Relaxed surfaces of Ag (Fm-3m)

Miller indices refer to the conventional cell with roughly a = 4.1 Å. A slab's termination, or an adsorbate's site, needn't be the most stable one. Unless it was free, the lattice is the bulk crystal's, which may come from another functional.

A (111) slab (Ag7), relaxed in r2SCAN+rVV10:
7
Lattice="2.8826 0 0 -1.4413 2.4964 0 0 0 28.5218" pbc="T T F"
Ag 0 0 7.191
Ag 0 1.664 9.545
Ag 1.441 0.832 11.899
Ag 0 0 14.261
Ag 0 1.664 16.623
Ag 1.441 0.832 18.977
Ag 0 0 21.33

A (100) slab (Ag8), relaxed in r2SCAN+rVV10:
8
Lattice="2.8826 0 0 0 2.8826 0 0 0 28.6681" pbc="T T F"
Ag 0 0 7.219
Ag 1.441 1.441 9.223
Ag 0 0 11.272
Ag 1.441 1.441 13.315
Ag 0 0 15.353
Ag 1.441 1.441 17.396
Ag 0 0 19.445
Ag 1.441 1.441 21.449

A (211) slab (Ag19), relaxed in r2SCAN+rVV10:
19
Lattice="2.8826 0 0 0 7.0609 0 0 0 29.3784" pbc="T T F"
Ag 0 7.057 7.317
Ag 1.441 4.721 8.04
Ag 0 2.394 8.802
Ag 1.441 0.049 9.724
Ag 0 4.714 10.53
Ag 1.441 2.367 11.354
Ag 0 0.002 12.196
Ag 1.441 4.706 13.028
Ag 0 2.353 13.856
Ag 1.441 0 14.689
Ag 0 4.708 15.522
Ag 1.441 2.355 16.351
Ag 0 7.059 17.182
Ag 1.441 4.693 18.024
Ag 0 2.347 18.848
Ag 1.441 7.012 19.654
Ag 0 4.667 20.577
Ag 1.441 2.34 21.339
Ag 0 0.004 22.061

A (221) slab (Ag23), relaxed in r2SCAN+rVV10:
23
Lattice="2.8826 0 0 0 8.6478 0 0 0 29.3476" pbc="T T F"
Ag 0 0.023 7.316
Ag 1.441 2.404 7.904
Ag 0 4.784 8.528
Ag 1.441 7.14 9.197
Ag 0 0.933 9.954
Ag 1.441 3.364 10.593
Ag 0 5.766 11.269
Ag 1.441 8.152 11.965
Ag 0 1.923 12.632
Ag 1.441 4.329 13.308
Ag 0 6.722 14.004
Ag 1.441 0.48 14.674
Ag 0 2.887 15.344
Ag 1.441 5.279 16.04
Ag 0 7.686 16.716
Ag 1.441 1.457 17.383
Ag 0 3.843 18.078
Ag 1.441 6.244 18.754
Ag 0 0.028 19.393
Ag 1.441 2.468 20.15
Ag 0 4.824 20.819
Ag 1.441 7.204 21.443
Ag 0 0.938 22.032

A (221) slab (Ag46), relaxed in r2SCAN+rVV10:
46
Lattice="2.8826 0 0 0 17.2956 0 0 0 30.027" pbc="T T F"
Ag 0 0.031 7.321
Ag 1.441 2.413 7.909
Ag 1.441 11.042 7.985
Ag 0 13.43 8.534
Ag 0 4.788 8.565
Ag 1.441 7.172 9.195
Ag 1.441 15.783 9.193
Ag 0 9.525 9.871
Ag 0 0.928 9.956
Ag 1.441 3.353 10.607
Ag 1.441 11.977 10.615
Ag 0 5.769 11.267
Ag 0 14.397 11.262
Ag 1.441 8.165 11.95
Ag 1.441 16.788 11.958
Ag 0 1.912 12.639
Ag 0 10.553 12.633
Ag 1.441 4.329 13.306
Ag 1.441 12.966 13.307
Ag 0 6.727 13.991
Ag 0 15.369 13.998
Ag 1.441 0.476 14.678
Ag 1.441 9.125 14.681
Ag 0 2.886 15.346
Ag 0 11.535 15.349
Ag 1.441 5.283 16.036
Ag 1.441 13.938 16.029
Ag 0 7.682 16.721
Ag 0 16.341 16.72
Ag 1.441 1.458 17.394
Ag 1.441 10.099 17.388
Ag 0 3.846 18.077
Ag 0 12.518 18.069
Ag 1.441 6.242 18.76
Ag 1.441 14.909 18.765
Ag 0 0.034 19.412
Ag 0 8.658 19.42
Ag 1.441 11.082 20.071
Ag 1.441 2.486 20.156
Ag 0 4.839 20.832
Ag 0 13.523 20.834
Ag 1.441 7.223 21.462
Ag 1.441 15.877 21.493
Ag 0 0.969 22.042
Ag 0 9.598 22.118
Ag 1.441 11.98 22.706

A (511) slab (Ag20), relaxed in r2SCAN+rVV10:
20
Lattice="2.8826 0 0 -1.4413 7.4892 0 0 0 29.3063" pbc="T T F"
Ag 0 0.041 7.31
Ag 0 2.782 8.01
Ag 0 5.523 8.702
Ag 1.441 0.84 9.578
Ag 1.441 3.632 10.322
Ag 1.441 6.376 11.117
Ag 0 1.67 11.91
Ag 0 4.435 12.688
Ag 0 7.21 13.478
Ag 1.441 2.499 14.266
Ag 1.441 5.268 15.04
Ag 0 0.556 15.828
Ag 0 3.331 16.619
Ag 0 6.096 17.396
Ag 1.441 1.39 18.189
Ag 1.441 4.135 18.984
Ag 1.441 6.926 19.728
Ag 0 2.244 20.604
Ag 0 4.984 21.296
Ag 1.441 0.236 21.996

A (331) slab (Ag17), relaxed in r2SCAN+rVV10:
17
Lattice="2.8826 0 0 1.4413 6.2825 0 0 0 29.3638" pbc="T T F"
Ag 2.883 0.003 7.311
Ag 1.441 2.311 8.118
Ag 2.883 4.578 9.032
Ag 2.883 0.645 10.028
Ag 1.441 2.974 10.936
Ag 2.883 5.281 11.872
Ag 2.883 1.322 12.809
Ag 1.441 3.638 13.749
Ag 2.883 5.952 14.682
Ag 2.883 1.983 15.615
Ag 1.441 4.299 16.554
Ag 1.441 0.34 17.492
Ag 2.883 2.647 18.428
Ag 1.441 4.976 19.336
Ag 1.441 1.044 20.332
Ag 2.883 3.31 21.246
Ag 1.441 5.618 22.053

A (311) slab (Ag13), relaxed in r2SCAN+rVV10:
13
Lattice="2.8826 0 0 -1.4413 4.7802 0 0 0 29.1497" pbc="T T F"
Ag 0 0.011 7.288
Ag 0 2.61 8.371
Ag 1.441 0.462 9.664
Ag 1.441 3.048 10.875
Ag 0 0.868 12.113
Ag 0 3.474 13.344
Ag 1.441 1.304 14.575
Ag 1.441 3.914 15.806
Ag 0 1.74 17.037
Ag 0 4.34 18.275
Ag 1.441 2.145 19.486
Ag 1.441 4.778 20.779
Ag 0 2.597 21.862
